Relaxed structures from a DFT study of Rh(CH2CHCH2)3 adsorbed on Rh(111) precovered with 5.1 O per nm²

They can include metastable forms and reference structures, such as a clean host or a free molecule. Learned potentials proposed many of the starting structures, and made any amorphous part.

A slab (C9H15O8Rh101), relaxed in rev-vdW-DF2 with the first 50 atoms held:
133
Lattice="13.4753 0 0 -6.7377 11.67 0 0 0 27.5" pbc="T T F"
Rh 0 1.556 6
Rh 2.695 1.556 6
Rh 5.39 1.556 6
Rh 8.085 1.556 6
Rh 10.78 1.556 6
Rh -1.347 3.89 6
Rh 1.348 3.89 6
Rh 4.043 3.89 6
Rh 6.738 3.89 6
Rh 9.433 3.89 6
Rh -2.695 6.224 6
Rh 0 6.224 6
Rh 2.695 6.224 6
Rh 5.39 6.224 6
Rh 8.085 6.224 6
Rh -4.043 8.558 6
Rh -1.347 8.558 6
Rh 1.348 8.558 6
Rh 4.043 8.558 6
Rh 6.738 8.558 6
Rh -5.39 10.892 6
Rh -2.695 10.892 6
Rh 0 10.892 6
Rh 2.695 10.892 6
Rh 5.39 10.892 6
Rh 1.348 0.778 8.2
Rh 4.043 0.778 8.2
Rh 6.738 0.778 8.2
Rh 9.433 0.778 8.2
Rh 12.128 0.778 8.2
Rh 0 3.112 8.2
Rh 2.695 3.112 8.2
Rh 5.39 3.112 8.2
Rh 8.085 3.112 8.2
Rh 10.78 3.112 8.2
Rh -1.347 5.446 8.2
Rh 1.348 5.446 8.2
Rh 4.043 5.446 8.2
Rh 6.738 5.446 8.2
Rh 9.433 5.446 8.2
Rh -2.695 7.78 8.2
Rh 0 7.78 8.2
Rh 2.695 7.78 8.2
Rh 5.39 7.78 8.2
Rh 8.085 7.78 8.2
Rh -4.043 10.114 8.2
Rh -1.347 10.114 8.2
Rh 1.348 10.114 8.2
Rh 4.043 10.114 8.2
Rh 6.738 10.114 8.2
Rh 8.091 0.003 10.349
Rh 10.778 0.002 10.32
Rh 0 4.669 10.315
Rh 8.081 4.662 10.346
Rh -4.044 7.012 10.344
Rh -2.692 9.342 10.316
Rh 6.727 11.666 10.342
Rh 2.703 0.004 10.381
Rh 5.392 0.003 10.381
Rh -1.341 2.325 10.402
Rh 1.351 2.345 10.372
Rh 4.041 2.332 10.363
Rh 6.737 2.344 10.373
Rh 9.433 2.331 10.406
Rh -2.688 4.656 10.352
Rh 2.695 4.679 10.392
Rh 5.386 4.668 10.4
Rh -1.361 7 10.401
Rh 1.332 7.002 10.361
Rh 4.059 6.991 10.353
Rh 6.74 6.995 10.393
Rh -5.39 9.35 10.385
Rh -0.006 9.34 10.412
Rh 2.689 9.342 10.36
Rh 5.375 9.329 10.384
Rh 4.005 3.892 12.546
Rh 8.123 6.256 12.538
Rh 6.737 8.58 12.517
Rh 0.017 1.539 12.572
Rh 8.066 1.594 12.59
Rh 10.779 1.59 12.6
Rh -1.335 3.844 12.605
Rh 6.736 3.919 12.597
Rh 9.443 3.87 12.592
Rh 1.334 3.964 12.571
Rh -2.723 6.211 12.568
Rh -0.061 6.237 12.608
Rh 2.718 6.249 12.568
Rh -1.311 8.54 12.606
Rh 4.046 8.535 12.566
Rh -4.068 8.601 12.595
Rh 1.334 8.573 12.612
Rh -2.689 10.847 12.571
Rh 5.365 10.848 12.603
Rh -5.438 10.896 12.588
Rh 0.068 10.901 12.593
Rh 2.713 10.91 12.589
Rh 2.689 1.546 12.692
Rh 5.374 1.542 12.686
Rh 5.422 6.203 12.71
O 10.794 0.018 13.842
O -0.023 4.68 13.846
O -2.679 9.3 13.837
O 1.266 0.734 13.889
O 6.805 0.754 13.886
O 4.035 2.44 13.9
O 9.436 5.444 13.862
O 2.689 7.799 13.858
C 6.625 4.165 14.695
C 6.349 5.595 14.747
H 7.229 6.25 14.735
C 5.041 6.163 14.897
H 4.843 7.242 14.934
H 5.819 3.509 15.045
H 7.159 8.383 15.009
H 7.617 3.88 15.066
H 4.197 5.503 15.113
C 7.093 8.398 16.11
H 5.148 9.332 16.123
H 8.76 7.029 16.397
C 5.964 8.939 16.738
C 7.996 7.628 16.903
Rh 6.065 6.721 16.965
H 5.541 3.943 17.405
H 6.002 9.291 17.77
C 5.313 4.901 17.874
H 8.251 7.955 17.915
H 4.248 5.152 17.952
C 6.244 5.529 18.725
H 7.23 5.092 18.896
C 5.972 6.88 19.086
H 4.942 7.194 19.283
H 6.737 7.455 19.612

A slab (C9H15O8Rh101), relaxed in rev-vdW-DF2 with the first 50 atoms held:
133
Lattice="13.4753 0 0 -6.7377 11.67 0 0 0 27.5" pbc="T T F"
Rh 0 1.556 6
Rh 2.695 1.556 6
Rh 5.39 1.556 6
Rh 8.085 1.556 6
Rh 10.78 1.556 6
Rh -1.347 3.89 6
Rh 1.348 3.89 6
Rh 4.043 3.89 6
Rh 6.738 3.89 6
Rh 9.433 3.89 6
Rh -2.695 6.224 6
Rh 0 6.224 6
Rh 2.695 6.224 6
Rh 5.39 6.224 6
Rh 8.085 6.224 6
Rh -4.043 8.558 6
Rh -1.347 8.558 6
Rh 1.348 8.558 6
Rh 4.043 8.558 6
Rh 6.738 8.558 6
Rh -5.39 10.892 6
Rh -2.695 10.892 6
Rh 0 10.892 6
Rh 2.695 10.892 6
Rh 5.39 10.892 6
Rh 1.348 0.778 8.2
Rh 4.043 0.778 8.2
Rh 6.738 0.778 8.2
Rh 9.433 0.778 8.2
Rh 12.128 0.778 8.2
Rh 0 3.112 8.2
Rh 2.695 3.112 8.2
Rh 5.39 3.112 8.2
Rh 8.085 3.112 8.2
Rh 10.78 3.112 8.2
Rh -1.347 5.446 8.2
Rh 1.348 5.446 8.2
Rh 4.043 5.446 8.2
Rh 6.738 5.446 8.2
Rh 9.433 5.446 8.2
Rh -2.695 7.78 8.2
Rh 0 7.78 8.2
Rh 2.695 7.78 8.2
Rh 5.39 7.78 8.2
Rh 8.085 7.78 8.2
Rh -4.043 10.114 8.2
Rh -1.347 10.114 8.2
Rh 1.348 10.114 8.2
Rh 4.043 10.114 8.2
Rh 6.738 10.114 8.2
Rh 1.347 2.333 10.317
Rh 6.736 2.347 10.344
Rh -2.696 4.672 10.346
Rh 5.393 4.667 10.347
Rh -1.349 7 10.315
Rh -0.003 9.329 10.342
Rh 5.389 9.339 10.315
Rh 2.706 0.005 10.393
Rh 8.082 0.004 10.35
Rh -1.342 2.323 10.36
Rh 4.05 2.345 10.393
Rh 9.423 2.325 10.364
Rh -0.014 4.666 10.401
Rh 2.679 4.667 10.354
Rh 8.092 4.661 10.382
Rh 1.344 7.002 10.408
Rh 4.048 7.002 10.395
Rh 6.729 7.003 10.383
Rh 9.421 7.008 10.392
Rh -2.693 9.334 10.371
Rh 2.706 9.331 10.354
Rh 8.077 9.342 10.354
Rh -6.732 11.662 10.395
Rh -1.354 11.668 10.415
Rh 4.036 11.667 10.405
Rh -4.088 8.545 12.502
Rh 0.016 1.53 12.588
Rh 10.772 1.533 12.609
Rh 2.724 1.59 12.572
Rh 5.372 1.572 12.583
Rh 8.058 1.561 12.584
Rh -1.373 3.873 12.576
Rh 1.286 3.894 12.603
Rh 4.014 3.913 12.572
Rh 9.488 3.898 12.578
Rh 0.024 6.21 12.599
Rh 8.12 6.227 12.587
Rh -2.714 6.257 12.597
Rh 2.664 6.251 12.601
Rh -1.362 8.543 12.566
Rh 1.413 8.564 12.588
Rh 4.076 8.576 12.595
Rh 6.74 8.583 12.572
Rh 0.001 10.829 12.568
Rh -5.369 10.89 12.601
Rh -2.665 10.899 12.621
Rh 2.667 10.939 12.597
Rh 5.369 10.943 12.595
Rh 6.784 3.868 12.713
Rh 5.402 6.208 12.682
O 1.356 2.323 13.842
O -1.331 6.997 13.84
O 5.416 9.38 13.837
O 6.718 2.21 13.887
O 10.783 3.097 13.865
O 3.935 5.419 13.862
O 6.849 5.491 13.894
O 1.343 10.111 13.871
H -3.929 9.135 14.698
C -5.229 10.877 14.718
C -3.934 10.239 14.777
H -1.719 10.38 14.893
C -2.671 10.924 14.852
H 1.465 0.252 15.041
H 4.085 0.332 15.036
H 7.4 10.268 15.057
H -2.415 7.912 15.54
C -2.434 8.18 16.599
H -0.451 9.037 16.564
H 8.899 7.888 16.849
H 2.099 0.929 17.044
Rh -3.032 10.191 17.046
C -1.317 8.8 17.188
C -3.646 8.166 17.353
C 2.921 0.489 17.608
H 3.856 1.061 17.61
H -1.131 8.737 18.261
H -3.623 7.973 18.428
C -4.059 11.218 18.626
H -5.072 10.864 18.83
C -2.927 10.538 19.153
H -1.983 11.078 19.282
H -3.076 9.701 19.839

A slab (C9H15O8Rh101), relaxed in rev-vdW-DF2 with the first 50 atoms held:
133
Lattice="13.4753 0 0 -6.7377 11.67 0 0 0 27.5" pbc="T T F"
Rh 0 1.556 6
Rh 2.695 1.556 6
Rh 5.39 1.556 6
Rh 8.085 1.556 6
Rh 10.78 1.556 6
Rh -1.347 3.89 6
Rh 1.348 3.89 6
Rh 4.043 3.89 6
Rh 6.738 3.89 6
Rh 9.433 3.89 6
Rh -2.695 6.224 6
Rh 0 6.224 6
Rh 2.695 6.224 6
Rh 5.39 6.224 6
Rh 8.085 6.224 6
Rh -4.043 8.558 6
Rh -1.347 8.558 6
Rh 1.348 8.558 6
Rh 4.043 8.558 6
Rh 6.738 8.558 6
Rh -5.39 10.892 6
Rh -2.695 10.892 6
Rh 0 10.892 6
Rh 2.695 10.892 6
Rh 5.39 10.892 6
Rh 1.348 0.778 8.2
Rh 4.043 0.778 8.2
Rh 6.738 0.778 8.2
Rh 9.433 0.778 8.2
Rh 12.128 0.778 8.2
Rh 0 3.112 8.2
Rh 2.695 3.112 8.2
Rh 5.39 3.112 8.2
Rh 8.085 3.112 8.2
Rh 10.78 3.112 8.2
Rh -1.347 5.446 8.2
Rh 1.348 5.446 8.2
Rh 4.043 5.446 8.2
Rh 6.738 5.446 8.2
Rh 9.433 5.446 8.2
Rh -2.695 7.78 8.2
Rh 0 7.78 8.2
Rh 2.695 7.78 8.2
Rh 5.39 7.78 8.2
Rh 8.085 7.78 8.2
Rh -4.043 10.114 8.2
Rh -1.347 10.114 8.2
Rh 1.348 10.114 8.2
Rh 4.043 10.114 8.2
Rh 6.738 10.114 8.2
Rh 1.347 2.333 10.317
Rh 6.736 2.347 10.344
Rh -2.696 4.673 10.346
Rh 5.393 4.667 10.347
Rh -1.349 7 10.315
Rh -0.003 9.329 10.342
Rh 5.389 9.339 10.315
Rh 2.706 0.005 10.393
Rh 8.082 0.004 10.35
Rh -1.342 2.323 10.36
Rh 4.05 2.344 10.394
Rh 9.423 2.326 10.364
Rh -0.014 4.666 10.401
Rh 2.679 4.667 10.354
Rh 8.092 4.662 10.382
Rh 1.344 7.002 10.408
Rh 4.048 7.002 10.394
Rh 6.729 7.003 10.383
Rh 9.421 7.01 10.395
Rh -2.693 9.333 10.369
Rh 2.706 9.331 10.354
Rh 8.077 9.342 10.354
Rh -6.732 11.662 10.396
Rh -1.353 11.668 10.414
Rh 4.036 11.668 10.405
Rh -4.089 8.547 12.506
Rh 0.016 1.531 12.588
Rh 10.771 1.534 12.609
Rh 2.725 1.589 12.575
Rh 5.37 1.57 12.586
Rh 8.057 1.562 12.584
Rh -1.373 3.874 12.576
Rh 1.286 3.894 12.602
Rh 4.014 3.913 12.572
Rh 9.488 3.899 12.578
Rh 0.024 6.21 12.599
Rh 8.12 6.226 12.587
Rh -2.713 6.257 12.597
Rh 2.665 6.251 12.601
Rh -1.361 8.542 12.566
Rh 1.413 8.564 12.588
Rh 4.075 8.577 12.594
Rh 6.737 8.584 12.571
Rh 0 10.83 12.57
Rh -5.372 10.893 12.603
Rh -2.662 10.897 12.614
Rh 2.667 10.94 12.597
Rh 5.368 10.944 12.594
Rh 6.784 3.869 12.713
Rh 5.402 6.208 12.682
O 1.356 2.324 13.841
O -1.328 6.999 13.841
O 5.415 9.381 13.838
O 6.717 2.211 13.886
O 10.782 3.098 13.866
O 3.935 5.419 13.862
O 6.848 5.492 13.895
O 1.343 10.112 13.869
H -4.012 9.101 14.668
C -5.253 10.884 14.723
C -3.982 10.205 14.765
C -2.697 10.856 14.823
H -1.764 10.279 14.895
H 1.476 0.258 15.052
H 4.086 0.254 15.054
H 7.356 10.3 15.057
H -2.764 7.696 15.483
H -0.636 8.601 16.362
C -2.689 7.966 16.54
H 8.645 7.897 16.92
C -1.478 8.464 17.047
Rh -3.06 10.029 17.015
H 2.179 0.823 17.127
C -3.849 8.08 17.366
C 3.021 0.352 17.634
H 3.972 0.894 17.581
H -1.231 8.393 18.107
H -3.782 7.882 18.439
C -3.926 11.083 18.662
H -4.936 10.768 18.936
C -2.787 10.357 19.11
H -1.814 10.856 19.173
H -2.922 9.521 19.799

A slab (C9H15O8Rh101), relaxed in rev-vdW-DF2 with the first 50 atoms held:
133
Lattice="13.4753 0 0 -6.7377 11.67 0 0 0 27.5" pbc="T T F"
Rh 0 1.556 6
Rh 2.695 1.556 6
Rh 5.39 1.556 6
Rh 8.085 1.556 6
Rh 10.78 1.556 6
Rh -1.347 3.89 6
Rh 1.348 3.89 6
Rh 4.043 3.89 6
Rh 6.738 3.89 6
Rh 9.433 3.89 6
Rh -2.695 6.224 6
Rh 0 6.224 6
Rh 2.695 6.224 6
Rh 5.39 6.224 6
Rh 8.085 6.224 6
Rh -4.043 8.558 6
Rh -1.347 8.558 6
Rh 1.348 8.558 6
Rh 4.043 8.558 6
Rh 6.738 8.558 6
Rh -5.39 10.892 6
Rh -2.695 10.892 6
Rh 0 10.892 6
Rh 2.695 10.892 6
Rh 5.39 10.892 6
Rh 1.348 0.778 8.2
Rh 4.043 0.778 8.2
Rh 6.738 0.778 8.2
Rh 9.433 0.778 8.2
Rh 12.128 0.778 8.2
Rh 0 3.112 8.2
Rh 2.695 3.112 8.2
Rh 5.39 3.112 8.2
Rh 8.085 3.112 8.2
Rh 10.78 3.112 8.2
Rh -1.347 5.446 8.2
Rh 1.348 5.446 8.2
Rh 4.043 5.446 8.2
Rh 6.738 5.446 8.2
Rh 9.433 5.446 8.2
Rh -2.695 7.78 8.2
Rh 0 7.78 8.2
Rh 2.695 7.78 8.2
Rh 5.39 7.78 8.2
Rh 8.085 7.78 8.2
Rh -4.043 10.114 8.2
Rh -1.347 10.114 8.2
Rh 1.348 10.114 8.2
Rh 4.043 10.114 8.2
Rh 6.738 10.114 8.2
Rh 8.091 0.003 10.349
Rh 10.778 0.002 10.32
Rh -0.001 4.669 10.315
Rh 8.081 4.662 10.346
Rh -4.044 7.012 10.344
Rh -2.692 9.342 10.317
Rh 6.726 11.666 10.342
Rh 2.703 0.004 10.382
Rh 5.392 0.003 10.381
Rh -1.341 2.325 10.402
Rh 1.351 2.345 10.372
Rh 4.041 2.332 10.363
Rh 6.737 2.343 10.373
Rh 9.432 2.331 10.406
Rh -2.688 4.656 10.353
Rh 2.695 4.679 10.392
Rh 5.385 4.668 10.399
Rh -1.361 7 10.401
Rh 1.331 7.002 10.361
Rh 4.058 6.991 10.352
Rh 6.739 6.994 10.394
Rh -5.391 9.349 10.386
Rh -0.006 9.34 10.412
Rh 2.688 9.343 10.36
Rh 5.375 9.329 10.384
Rh 4.005 3.89 12.545
Rh 8.122 6.256 12.538
Rh 6.737 8.579 12.518
Rh 0.016 1.539 12.572
Rh 8.066 1.594 12.59
Rh 10.779 1.59 12.6
Rh -1.336 3.845 12.605
Rh 6.736 3.919 12.596
Rh 9.443 3.87 12.592
Rh 1.333 3.964 12.571
Rh -2.724 6.212 12.569
Rh -0.062 6.237 12.608
Rh 2.716 6.249 12.566
Rh -1.311 8.54 12.606
Rh 4.046 8.535 12.565
Rh -4.069 8.601 12.596
Rh 1.333 8.574 12.611
Rh -2.69 10.847 12.571
Rh 5.364 10.848 12.603
Rh -5.439 10.896 12.589
Rh 0.068 10.901 12.593
Rh 2.713 10.91 12.589
Rh 2.689 1.545 12.692
Rh 5.374 1.541 12.686
Rh 5.42 6.201 12.708
O 10.793 0.018 13.842
O -0.023 4.68 13.846
O -2.679 9.3 13.836
O 1.265 0.734 13.889
O 6.804 0.754 13.886
O 4.035 2.44 13.9
O 9.433 5.444 13.862
O 2.688 7.8 13.858
C 6.626 4.166 14.694
C 6.331 5.592 14.747
H 7.202 6.259 14.739
C 5.014 6.141 14.894
H 4.797 7.216 14.925
H 5.828 3.499 15.043
H 7.04 8.399 15.028
H 7.622 3.894 15.065
H 4.178 5.467 15.096
C 6.986 8.398 16.129
H 5.023 9.295 16.181
H 8.682 7.057 16.384
C 5.854 8.91 16.779
C 7.912 7.636 16.904
Rh 5.995 6.693 16.971
H 5.465 3.91 17.376
H 5.901 9.25 17.815
C 5.243 4.861 17.859
H 4.18 5.118 17.945
H 8.168 7.954 17.918
C 6.181 5.475 18.714
H 7.167 5.032 18.872
C 5.916 6.82 19.096
H 4.888 7.135 19.305
H 6.686 7.386 19.626

A slab (C9H15O8Rh101), relaxed in rev-vdW-DF2 with the first 50 atoms held:
133
Lattice="13.4753 0 0 -6.7377 11.67 0 0 0 27.5" pbc="T T F"
Rh 0 1.556 6
Rh 2.695 1.556 6
Rh 5.39 1.556 6
Rh 8.085 1.556 6
Rh 10.78 1.556 6
Rh -1.347 3.89 6
Rh 1.348 3.89 6
Rh 4.043 3.89 6
Rh 6.738 3.89 6
Rh 9.433 3.89 6
Rh -2.695 6.224 6
Rh 0 6.224 6
Rh 2.695 6.224 6
Rh 5.39 6.224 6
Rh 8.085 6.224 6
Rh -4.043 8.558 6
Rh -1.347 8.558 6
Rh 1.348 8.558 6
Rh 4.043 8.558 6
Rh 6.738 8.558 6
Rh -5.39 10.892 6
Rh -2.695 10.892 6
Rh 0 10.892 6
Rh 2.695 10.892 6
Rh 5.39 10.892 6
Rh 1.348 0.778 8.2
Rh 4.043 0.778 8.2
Rh 6.738 0.778 8.2
Rh 9.433 0.778 8.2
Rh 12.128 0.778 8.2
Rh 0 3.112 8.2
Rh 2.695 3.112 8.2
Rh 5.39 3.112 8.2
Rh 8.085 3.112 8.2
Rh 10.78 3.112 8.2
Rh -1.347 5.446 8.2
Rh 1.348 5.446 8.2
Rh 4.043 5.446 8.2
Rh 6.738 5.446 8.2
Rh 9.433 5.446 8.2
Rh -2.695 7.78 8.2
Rh 0 7.78 8.2
Rh 2.695 7.78 8.2
Rh 5.39 7.78 8.2
Rh 8.085 7.78 8.2
Rh -4.043 10.114 8.2
Rh -1.347 10.114 8.2
Rh 1.348 10.114 8.2
Rh 4.043 10.114 8.2
Rh 6.738 10.114 8.2
Rh -0.002 0.009 10.348
Rh 1.349 2.333 10.318
Rh 8.083 4.672 10.322
Rh 10.771 4.665 10.347
Rh -2.696 9.336 10.323
Rh 2.693 9.333 10.32
Rh 1.356 11.667 10.342
Rh 5.373 0.003 10.364
Rh -1.349 2.347 10.388
Rh 4.039 2.336 10.404
Rh 6.731 2.339 10.366
Rh 9.421 2.331 10.389
Rh 0.007 4.669 10.359
Rh 2.691 4.663 10.352
Rh 5.397 4.671 10.35
Rh -4.035 6.992 10.401
Rh -1.342 7.016 10.36
Rh 1.347 7.008 10.407
Rh 4.036 7.007 10.355
Rh 6.736 6.998 10.409
Rh -5.383 9.323 10.359
Rh 5.386 9.33 10.364
Rh 0.004 9.353 10.399
Rh -4.058 11.665 10.395
Rh 4.05 11.664 10.389
Rh 10.778 1.558 12.534
Rh 2.711 1.542 12.57
Rh 8.108 1.517 12.579
Rh -0.03 1.599 12.597
Rh 5.369 1.583 12.633
Rh -1.392 3.899 12.587
Rh 1.344 3.869 12.584
Rh 4.104 3.899 12.581
Rh 6.75 3.913 12.589
Rh 9.409 3.851 12.599
Rh -2.67 6.21 12.574
Rh 0.02 6.222 12.61
Rh 2.656 6.169 12.597
Rh 5.352 6.281 12.597
Rh 8.082 6.266 12.602
Rh -4.024 8.508 12.601
Rh 1.308 8.541 12.6
Rh 6.725 8.541 12.611
Rh -1.313 8.604 12.596
Rh 4.017 8.567 12.582
Rh -5.425 10.875 12.578
Rh -2.764 10.898 12.605
Rh 0 10.927 12.566
Rh 2.732 10.895 12.6
Rh 5.409 10.93 12.591
O 1.346 2.324 13.835
O 8.095 4.693 13.827
O -2.69 9.32 13.833
O 2.668 9.333 13.823
O 6.762 0.783 13.853
O -1.345 5.441 13.854
O 4.034 5.449 13.856
O 6.715 10.114 13.859
H 3.534 2.679 15.267
H 1.939 0.57 15.444
C 4.109 0.583 15.592
C 4.316 1.987 15.584
H 5.336 2.378 15.584
H -1.758 11.593 15.605
C 2.824 0.034 15.791
H -4.018 10.624 15.912
H 1.37 2.879 16.408
H 0.787 0.696 17.438
H 6.199 0.869 17.403
C 1.742 2.643 17.408
Rh 3.508 1.274 17.562
C 1.392 1.412 17.998
H 5.299 3.249 18.005
H 2.03 3.495 18.024
C 5.517 0.503 18.174
H -1.127 11.116 18.425
C 4.685 2.731 18.744
C 4.983 1.401 19.124
C 2.025 0.998 19.196
H 4.152 3.376 19.445
H -4.888 11.658 19.572
H 2.296 1.742 19.948
H 4.624 1.018 20.082

A slab (C9H15O8Rh101), relaxed in rev-vdW-DF2 with the first 50 atoms held:
133
Lattice="13.4753 0 0 -6.7377 11.67 0 0 0 27.5" pbc="T T F"
Rh 0 1.556 6
Rh 2.695 1.556 6
Rh 5.39 1.556 6
Rh 8.085 1.556 6
Rh 10.78 1.556 6
Rh -1.347 3.89 6
Rh 1.348 3.89 6
Rh 4.043 3.89 6
Rh 6.738 3.89 6
Rh 9.433 3.89 6
Rh -2.695 6.224 6
Rh 0 6.224 6
Rh 2.695 6.224 6
Rh 5.39 6.224 6
Rh 8.085 6.224 6
Rh -4.043 8.558 6
Rh -1.347 8.558 6
Rh 1.348 8.558 6
Rh 4.043 8.558 6
Rh 6.738 8.558 6
Rh -5.39 10.892 6
Rh -2.695 10.892 6
Rh 0 10.892 6
Rh 2.695 10.892 6
Rh 5.39 10.892 6
Rh 1.348 0.778 8.2
Rh 4.043 0.778 8.2
Rh 6.738 0.778 8.2
Rh 9.433 0.778 8.2
Rh 12.128 0.778 8.2
Rh 0 3.112 8.2
Rh 2.695 3.112 8.2
Rh 5.39 3.112 8.2
Rh 8.085 3.112 8.2
Rh 10.78 3.112 8.2
Rh -1.347 5.446 8.2
Rh 1.348 5.446 8.2
Rh 4.043 5.446 8.2
Rh 6.738 5.446 8.2
Rh 9.433 5.446 8.2
Rh -2.695 7.78 8.2
Rh 0 7.78 8.2
Rh 2.695 7.78 8.2
Rh 5.39 7.78 8.2
Rh 8.085 7.78 8.2
Rh -4.043 10.114 8.2
Rh -1.347 10.114 8.2
Rh 1.348 10.114 8.2
Rh 4.043 10.114 8.2
Rh 6.738 10.114 8.2
Rh 4.041 2.336 10.316
Rh -2.685 4.667 10.342
Rh -0.004 4.67 10.347
Rh 8.093 4.668 10.345
Rh -0.003 9.333 10.32
Rh 5.39 9.336 10.318
Rh 0.004 0.001 10.399
Rh 2.693 0.008 10.351
Rh 8.066 0.007 10.368
Rh 10.786 0 10.352
Rh 1.35 2.343 10.383
Rh 6.739 2.334 10.414
Rh 9.432 2.339 10.388
Rh 12.123 2.326 10.375
Rh 2.689 4.663 10.394
Rh 5.38 4.665 10.35
Rh -1.349 6.992 10.406
Rh 1.349 7.011 10.352
Rh 4.041 7 10.406
Rh 6.732 7.008 10.355
Rh 9.432 6.999 10.408
Rh -2.689 9.323 10.357
Rh 2.699 9.341 10.376
Rh 8.077 9.333 10.363
Rh -1.362 11.668 10.396
Rh 2.693 10.895 12.477
Rh 0.017 1.52 12.582
Rh 5.399 1.542 12.59
Rh 10.761 1.518 12.576
Rh 2.717 1.579 12.587
Rh 8.054 1.586 12.623
Rh 4.035 3.862 12.592
Rh 6.773 3.927 12.57
Rh 9.443 3.911 12.556
Rh 0.019 6.246 12.575
Rh 2.723 6.24 12.597
Rh 5.353 6.177 12.594
Rh -2.702 6.263 12.6
Rh 8.038 6.288 12.592
Rh -1.321 8.522 12.611
Rh 4.003 8.535 12.605
Rh -4.064 8.552 12.607
Rh 1.371 8.606 12.6
Rh 6.701 8.578 12.588
Rh -5.371 10.935 12.592
Rh -2.721 10.86 12.572
Rh -0.041 10.91 12.582
Rh 5.403 10.918 12.582
Rh -1.386 3.886 12.686
Rh 1.328 3.891 12.689
O 5.343 9.363 13.829
O 4.074 2.315 13.855
O -0.038 3.003 13.887
O 10.677 4.736 13.882
O 6.73 5.453 13.869
O 1.358 5.558 13.862
O 0.011 9.368 13.855
O -4.062 10.111 13.863
H 2.484 11.488 14.648
C 9.274 0.92 14.722
C 10.597 1.501 14.76
C 8.03 1.62 14.899
H 11.432 0.845 15.026
H 10.716 2.563 14.98
H 7.992 2.703 15.017
H 7.105 1.06 15.057
H 1.124 10.633 16.276
H 3.601 10.295 16.425
H 10.351 3.745 16.695
Rh 9.252 1.275 16.929
H 8.55 4.116 16.859
C 9.397 3.502 17.17
C 3.07 10.8 17.237
C 1.681 10.986 17.151
H 6.766 0.505 17.927
C 7.808 0.215 18.082
H 3.579 10.816 18.201
H 11.395 2.02 18.284
C 9.368 2.829 18.402
C 10.38 1.861 18.662
H 8.485 2.89 19.044
H 8.142 0.221 19.123
H 10.312 1.249 19.563
